Relaxed structures from a DFT study of a vacancy of O next to a vacancy of O in InGaZnO4 (P2/m)

They can include metastable forms and reference structures, such as a clean host or a free molecule. Learned potentials proposed many of the starting structures, and made any amorphous part.

A periodic cell (Ga24In24O94Zn24, charge +2), relaxed in HSE06:
166
Lattice="-6.6269 -7.6318 8.5523 -6.6422 7.5823 -8.6074 -3.3892 -9.5682 -8.6349" pbc="T T T"
O -9.991 -1.928 -14.974
Ga -8.39 -2.924 -14.794
O -6.708 -5.8 -12.852
O -10.054 -5.802 -12.766
O -8.441 -2.946 -12.843
O -10.011 -0.062 -12.819
O -11.686 -2.929 -12.702
O -8.302 2.815 -12.665
In -8.407 -4.857 -11.815
In -11.703 -4.847 -11.726
In -6.847 -2.05 -11.679
In -10.067 -1.987 -11.69
In -8.336 0.885 -11.687
O -11.705 -6.786 -10.759
O -8.38 -6.752 -10.708
O -6.81 -3.973 -10.707
O -8.449 -1.036 -10.705
O -10.022 -3.935 -10.568
Ga -8.341 -6.7 -8.88
O -6.489 -1.864 -8.912
Zn -11.726 -6.733 -8.817
Zn -5.06 -6.69 -8.669
Zn -6.684 -3.839 -8.72
Zn -8.301 -1.04 -8.724
Zn -9.97 1.839 -8.675
Ga -13.379 -9.601 -8.64
Ga -6.743 -9.556 -8.568
Ga -10.02 -3.92 -8.624
Ga -11.644 -1.047 -8.609
Ga -6.658 1.818 -8.631
O -13.391 -7.715 -8.434
O -10.026 -2.04 -8.408
O -6.714 3.701 -8.4
O -9.912 -7.59 -8.347
O -6.842 -7.641 -8.33
O -11.616 -4.857 -8.295
O -8.397 -4.923 -8.344
O -4.987 -4.747 -8.306
Ga -5.015 -1.015 -8.312
O -8.258 0.898 -8.301
O -13.412 -9.627 -6.492
O -6.763 -9.571 -6.455
O -15.031 -6.761 -6.488
O -10.034 -3.925 -6.45
O -3.406 -3.815 -6.461
O -11.669 -1.061 -6.462
O -6.657 1.79 -6.47
O -8.347 4.703 -6.454
Ga -10.006 -7.657 -6.444
O -13.232 -3.863 -6.355
O -6.624 -3.749 -6.412
O -5.109 -1.082 -6.409
O -8.179 -1.031 -6.426
O -10.001 -9.497 -6.26
O -4.995 -6.632 -6.349
O -9.883 1.879 -6.34
O -4.931 4.758 -6.326
O -11.595 -6.751 -6.235
Ga -8.279 0.884 -6.188
Zn -11.721 -10.53 -6.05
Ga -8.363 -10.49 -6.125
Zn -5.052 -10.511 -6.082
Zn -13.353 -7.708 -6.066
Ga -3.378 -7.625 -6.147
Ga -11.63 -4.844 -6.136
Ga -5.002 -4.752 -6.132
Zn -9.961 -1.982 -6.087
Zn -6.647 3.756 -6.122
Zn -6.721 -7.633 -6.033
Zn -8.337 -4.834 -6.036
Zn -4.967 0.933 -6.012
Ga -6.68 -1.972 -5.876
Zn -3.296 -1.939 -5.939
O -8.532 -6.808 -5.844
O -6.73 -13.375 -4.234
O -8.405 -10.471 -4.193
O -11.612 -4.883 -4.196
O -4.999 -4.738 -4.188
O -13.291 -1.98 -4.216
O -8.316 0.857 -4.241
O -10.015 -13.371 -4.098
O -13.313 -7.761 -4.061
O -6.572 -7.636 -4.051
O -9.925 -1.933 -4.095
O -11.614 0.909 -4.095
O -4.955 0.887 -4.066
O -11.741 -10.514 -4.049
O -8.211 -4.699 -4.049
O -6.641 -1.92 -4.048
O -3.316 -1.886 -3.997
In -6.673 1.848 -3.181
In -11.697 -12.455 -3.108
In -8.377 -12.407 -3.098
In -6.686 -9.557 -3.069
In -10.056 -9.494 -3.088
In -11.592 -6.81 -3.116
In -4.954 -6.685 -3.066
In -8.175 -6.622 -3.077
In -13.271 -3.897 -3.106
In -9.951 -3.849 -3.096
In -11.628 -1.011 -3.103
In -9.981 1.863 -3.121
In -3.292 1.876 -3.126
In -3.318 -3.825 -3.03
In -8.34 -0.98 -2.995
In -1.651 -0.967 -3.001
In -6.614 -3.816 -2.941
In -4.959 -0.952 -2.94
O -9.907 -5.79 -2.155
O -11.724 -14.371 -2.108
O -6.72 -11.487 -2.091
O -8.335 -8.543 -2.142
O -3.335 -5.744 -2.054
O -11.633 -2.933 -2.106
O -6.677 0.009 -2.056
O -8.358 -14.324 -1.988
O -10.036 -11.421 -2.007
O -13.243 -5.833 -2.011
O -4.967 -2.87 -1.99
O -9.982 -0.021 -1.951
O -5.01 -8.61 -1.937
O -6.581 -5.726 -1.913
O -8.313 -2.872 -1.904
O -1.649 -2.879 -1.915
O -3.316 0.039 -1.88
Zn -9.927 -5.774 -0.154
Ga -10.018 -11.46 -0.068
Zn -6.676 -11.48 -0.099
Zn -8.296 -8.596 -0.138
Zn -11.625 -2.918 -0.123
Zn -6.665 -0.037 -0.109
Ga -8.375 -14.326 -0.045
O -10.053 -9.553 0.031
Ga -6.631 -5.749 0.038
Ga -8.319 -2.887 0.03
Zn -4.985 -2.86 0.001
Ga -1.687 -2.876 0.025
O -11.647 -6.807 0.056
O -8.416 -12.441 0.151
O -5.031 -6.744 0.218
O -6.701 -3.862 0.205
O -8.363 -0.986 0.202
O -1.749 -0.984 0.219
O -9.979 -15.243 0.259
O -6.617 -9.543 0.284
O -8.237 -6.677 0.289
O -9.917 -3.846 0.293
O -3.285 -3.807 0.332
O -11.582 -0.976 0.28
O -4.975 -0.894 0.349
O -8.342 -2.889 2.138
O -8.257 -8.589 2.23
O -6.677 -5.76 2.151
O -9.896 -5.75 2.229
O -4.918 -2.805 2.279
Ga -6.631 -9.56 2.448
Ga -8.269 -6.703 2.436
Ga -9.94 -3.848 2.401
Zn -8.33 -12.406 2.503
Zn -4.965 -6.698 2.527
Ga -3.303 -3.81 2.461
Zn -6.634 -3.818 2.554
O -8.277 -6.715 4.382
In -6.631 -5.725 5.535
O -6.645 -7.644 6.526
Zn -6.652 -7.62 8.511

A periodic cell (Ga24In24O94Zn24, charge +1, net moment 1 μB), relaxed in HSE06:
166
Lattice="-6.6269 -7.6318 8.5523 -6.6422 7.5823 -8.6074 -3.3892 -9.5682 -8.6349" pbc="T T T"
O -9.96 -1.867 -15.086
Ga -8.359 -2.922 -14.759
O -13.34 -5.803 -12.822
O -6.693 -5.786 -12.773
O -8.391 -2.911 -12.825
O -9.991 -0.063 -12.797
O -10.011 -5.785 -12.678
O -11.639 -2.917 -12.699
O -8.315 2.775 -12.733
In -11.679 -4.842 -11.685
In -8.364 -4.831 -11.69
In -10.011 -1.979 -11.651
In -6.695 -1.959 -11.701
In -8.334 0.896 -11.646
O -11.723 -6.765 -10.674
O -6.728 -3.871 -10.684
O -8.351 -1.027 -10.682
O -8.361 -6.73 -10.554
O -10.013 -3.884 -10.563
Zn -11.703 -6.732 -8.696
Zn -6.708 -3.844 -8.696
Zn -8.338 -1.005 -8.684
Ga -13.354 -9.608 -8.62
Ga -6.728 -9.603 -8.618
Ga -8.381 -6.735 -8.614
Zn -5.066 -6.692 -8.642
Ga -10.02 -3.875 -8.615
Ga -5.034 -0.996 -8.608
Ga -6.68 1.847 -8.602
Ga -8.328 4.689 -8.604
O -6.763 -7.716 -8.419
O -8.411 -4.851 -8.416
O -10.056 -1.994 -8.438
O -6.718 3.725 -8.399
O -13.469 -7.696 -8.293
O -9.984 -7.656 -8.315
O -11.621 -4.796 -8.309
O -4.989 -4.758 -8.306
O -6.63 -1.917 -8.298
O -8.281 0.932 -8.31
O -13.37 -9.649 -6.477
O -6.738 -9.61 -6.474
O -8.376 -6.751 -6.468
O -4.891 -6.711 -6.489
O -10.036 -3.878 -6.461
O -11.683 -1.037 -6.466
O -9.949 -9.556 -6.367
O -11.597 -6.691 -6.364
O -3.418 -3.846 -6.443
O -5.054 -1.005 -6.438
O -6.701 1.836 -6.436
O -8.341 4.703 -6.433
O -13.249 -3.83 -6.349
O -6.613 -3.82 -6.346
O -8.264 -0.963 -6.34
O -9.906 1.888 -6.327
O -4.926 4.759 -6.293
Ga -8.339 -10.531 -6.168
Ga -9.978 -7.672 -6.169
Ga -11.632 -4.804 -6.165
Ga -5.006 -4.799 -6.163
Zn -11.652 -10.563 -6.087
Zn -5.026 -10.505 -6.073
Zn -13.292 -7.715 -6.141
Zn -6.657 -7.674 -6.087
Ga -3.2 -7.558 -6.084
Zn -8.332 -4.808 -6.079
Ga -6.649 -1.934 -6.137
Ga -8.296 0.916 -6.128
Zn -9.977 -1.947 -6.049
Zn -3.35 -1.903 -6.04
Zn -4.995 0.927 -6.029
Zn -6.646 3.768 -6.033
O -8.347 -10.523 -4.22
O -13.324 -7.657 -4.179
O -9.999 -7.676 -4.229
O -11.644 -4.813 -4.225
O -5.011 -4.834 -4.231
O -13.293 -1.943 -4.199
O -6.661 -1.942 -4.194
O -8.304 0.909 -4.181
O -10.009 -13.38 -4.101
O -11.632 -10.536 -4.099
O -6.637 -7.641 -4.109
O -8.308 -4.789 -4.093
O -9.955 -1.922 -4.061
O -3.31 -1.915 -4.057
O -11.603 0.902 -4.072
O -4.964 0.94 -4.042
In -11.665 -12.448 -3.082
In -8.349 -12.428 -3.131
In -9.996 -9.576 -3.093
In -6.68 -9.565 -3.098
In -11.649 -6.722 -3.128
In -8.329 -6.709 -3.108
In -5.019 -6.7 -3.054
In -13.296 -3.872 -3.128
In -9.977 -3.854 -3.083
In -6.664 -3.848 -3.093
In -3.346 -3.842 -3.098
In -8.307 -0.99 -3.055
In -4.994 -0.984 -3.065
In -9.951 1.861 -3.094
In -11.624 -0.997 -3.05
In -1.674 -0.967 -3.02
In -6.641 1.871 -3.04
In -3.322 1.883 -3.02
O -11.663 -14.381 -2.052
O -6.721 -11.49 -2.084
O -8.348 -8.621 -2.105
O -10.007 -5.779 -2.106
O -3.368 -5.741 -2.076
O -11.66 -2.923 -2.091
O -5.016 -2.917 -2.087
O -6.663 -0.049 -2.055
O -8.369 -14.344 -1.985
O -9.968 -11.496 -1.958
O -11.666 -8.621 -2.01
O -5.02 -8.604 -1.96
O -13.301 -5.776 -2.009
O -6.667 -5.747 -1.967
O -8.31 -2.896 -1.954
O -1.678 -2.896 -1.949
O -9.959 -0.004 -1.917
O -3.326 -0.026 -1.923
Ga -8.518 -14.432 -0.092
Zn -6.691 -11.484 -0.103
Zn -8.324 -8.607 -0.115
Zn -9.976 -5.766 -0.119
Zn -3.347 -5.736 -0.081
Zn -11.62 -2.935 -0.108
Zn -4.993 -2.892 -0.099
Zn -13.261 -0.089 -0.058
Zn -6.638 -0.031 -0.069
Ga -10 -11.484 -0.023
Ga -5.03 -8.613 -0.006
Ga -6.675 -5.754 -0.02
Ga -8.321 -2.905 -0.011
O -10.045 -9.598 0.145
O -11.696 -6.749 0.145
O -5.064 -6.727 0.179
O -6.707 -3.876 0.192
O -8.357 -1.019 0.198
O -1.721 -1.008 0.201
O -8.4 -12.54 0.303
O -6.63 -9.541 0.285
O -8.27 -6.674 0.288
O -9.916 -3.834 0.29
O -3.287 -3.801 0.318
O -11.552 -0.992 0.295
O -4.934 -0.961 0.313
O -8.341 -2.921 2.15
O -6.689 -5.771 2.162
O -8.253 -8.564 2.251
O -9.902 -5.721 2.259
O -4.914 -2.844 2.29
Zn -8.336 -12.38 2.463
Ga -6.642 -9.528 2.456
Ga -8.291 -6.685 2.454
Zn -4.982 -6.685 2.541
Ga -9.936 -3.843 2.46
Zn -6.632 -3.833 2.536
Ga -3.298 -3.808 2.466
O -8.297 -6.694 4.413
In -6.636 -5.735 5.498
O -6.656 -7.614 6.585

A periodic cell (Ga24In24O94Zn24), relaxed in HSE06:
166
Lattice="-6.6269 -7.6318 8.5523 -6.6422 7.5823 -8.6074 -3.3892 -9.5682 -8.6349" pbc="T T T"
O -9.968 -1.94 -14.868
Ga -8.377 -2.901 -14.732
O -13.348 -5.811 -12.838
O -6.723 -5.775 -12.801
O -8.35 -2.923 -12.784
O -10.004 -0.049 -12.786
O -10.002 -5.766 -12.695
O -11.66 -2.933 -12.691
O -8.296 2.824 -12.658
In -11.682 -4.84 -11.692
In -8.362 -4.821 -11.668
In -10.009 -1.97 -11.698
In -6.687 -1.964 -11.66
In -8.332 0.903 -11.661
O -11.72 -6.768 -10.72
O -6.709 -3.884 -10.669
O -8.366 -1.02 -10.666
O -8.376 -6.73 -10.56
O -10.017 -3.871 -10.559
Ga -13.379 -9.619 -8.658
Zn -11.683 -6.743 -8.733
Zn -5.05 -6.723 -8.651
Zn -6.687 -3.865 -8.686
Zn -8.333 -1.001 -8.682
Ga -6.725 -9.592 -8.604
Ga -15.003 -6.778 -8.634
Ga -8.382 -6.736 -8.616
Ga -10.027 -3.88 -8.617
Ga -5.024 -1.002 -8.596
Ga -6.671 1.865 -8.591
Ga -8.318 4.715 -8.577
O -13.387 -7.737 -8.433
O -6.776 -7.711 -8.399
O -8.411 -4.853 -8.419
O -10.063 -1.991 -8.397
O -6.698 3.75 -8.408
O -9.982 -7.659 -8.319
O -11.627 -4.809 -8.327
O -4.977 -4.778 -8.284
O -6.623 -1.925 -8.3
O -8.28 0.947 -8.285
O -13.398 -9.645 -6.511
O -6.742 -9.62 -6.471
O -15.041 -6.777 -6.504
O -8.4 -6.747 -6.455
O -10.046 -3.895 -6.472
O -8.352 4.699 -6.452
O -9.962 -9.554 -6.367
O -4.959 -6.682 -6.359
O -3.396 -3.863 -6.429
O -13.249 -3.831 -6.354
O -11.691 -0.994 -6.412
O -8.247 -0.962 -6.357
O -5.041 -1.014 -6.437
O -6.696 1.855 -6.443
O -11.609 -6.694 -6.349
O -6.612 -3.82 -6.337
O -9.951 1.86 -6.293
O -4.923 4.797 -6.331
Ga -8.352 -10.537 -6.165
Ga -9.999 -7.67 -6.16
Ga -11.642 -4.813 -6.156
Ga -8.298 0.92 -6.152
Zn -11.68 -10.557 -6.103
Zn -5.021 -10.512 -6.077
Zn -13.324 -7.7 -6.106
Zn -6.69 -7.672 -6.073
Ga -3.359 -7.662 -6.123
Zn -8.336 -4.807 -6.07
Ga -4.996 -4.792 -6.139
Zn -9.972 -1.949 -6.105
Ga -6.641 -1.937 -6.14
Zn -3.34 -1.929 -6.022
Zn -4.986 0.928 -6.049
Zn -6.633 3.793 -6.046
O -8.361 -10.544 -4.22
O -10.001 -7.678 -4.214
O -11.646 -4.805 -4.21
O -5.006 -4.801 -4.197
O -6.646 -1.943 -4.195
O -8.284 0.906 -4.207
O -9.994 -13.5 -4.055
O -11.642 -10.544 -4.114
O -13.293 -7.676 -4.115
O -6.656 -7.653 -4.09
O -8.314 -4.789 -4.087
O -9.913 -1.942 -4.115
O -4.97 0.938 -4.062
O -3.303 -1.905 -4.036
In -11.593 -0.878 -3.265
In -11.666 -12.47 -3.121
In -8.365 -12.464 -3.11
In -10.001 -9.586 -3.098
In -6.69 -9.575 -3.095
In -11.648 -6.718 -3.105
In -8.335 -6.709 -3.096
In -5.014 -6.703 -3.058
In -6.66 -3.851 -3.088
In -13.284 -3.84 -3.094
In -9.984 -3.834 -3.082
In -3.341 -3.832 -3.064
In -8.292 -0.997 -3.074
In -4.992 -0.982 -3.056
In -9.959 1.841 -3.125
In -6.641 1.878 -3.065
In -1.674 -0.946 -2.996
In -3.341 1.892 -3.047
O -11.737 -14.362 -2.088
O -6.727 -11.497 -2.098
O -8.356 -8.628 -2.088
O -10.008 -5.761 -2.089
O -3.363 -5.74 -2.065
O -5.021 -2.907 -2.061
O -11.655 -2.805 -2.148
O -6.663 -0.042 -2.059
O -8.327 -14.379 -1.993
O -10.003 -11.5 -1.993
O -11.649 -8.626 -1.989
O -5.018 -8.623 -1.97
O -13.288 -5.761 -1.983
O -6.673 -5.75 -1.972
O -8.3 -2.898 -1.955
O -9.939 -0.031 -1.971
O -1.675 -2.862 -1.917
O -3.349 -0.01 -1.914
Zn -11.629 -2.852 -0.153
Zn -6.686 -11.469 -0.113
Zn -8.326 -8.604 -0.098
Zn -9.969 -5.748 -0.1
Zn -3.359 -5.743 -0.071
Zn -5 -2.897 -0.075
Zn -6.648 -0.033 -0.072
Ga -10.007 -11.491 -0.047
Ga -5.021 -8.592 -0.026
Ga -6.645 -5.771 -0.024
Ga -8.314 -2.913 -0.011
O -10.041 -9.61 0.145
O -5.055 -6.733 0.112
O -9.959 -15.31 0.208
O -8.401 -12.474 0.15
O -11.688 -6.75 0.163
O -6.71 -3.902 0.21
O -8.372 -1.03 0.193
O -1.682 -0.965 0.173
O -11.642 -0.905 0.212
O -6.609 -9.527 0.301
O -8.251 -6.659 0.308
O -9.936 -3.8 0.272
O -3.281 -3.804 0.331
O -4.937 -0.96 0.322
O -8.262 -8.568 2.23
O -6.618 -5.831 2.22
O -9.888 -5.706 2.238
O -8.324 -2.936 2.159
O -4.936 -2.854 2.287
Ga -6.646 -9.526 2.431
Ga -9.946 -3.823 2.443
Zn -8.321 -12.418 2.517
Ga -8.271 -6.686 2.454
Ga -3.315 -3.82 2.456
Zn -6.632 -3.884 2.585
Zn -4.973 -6.712 2.898
O -6.68 -9.508 4.396
O -8.321 -6.705 4.402
In -6.667 -5.858 5.697
Zn -6.645 -7.607 8.141
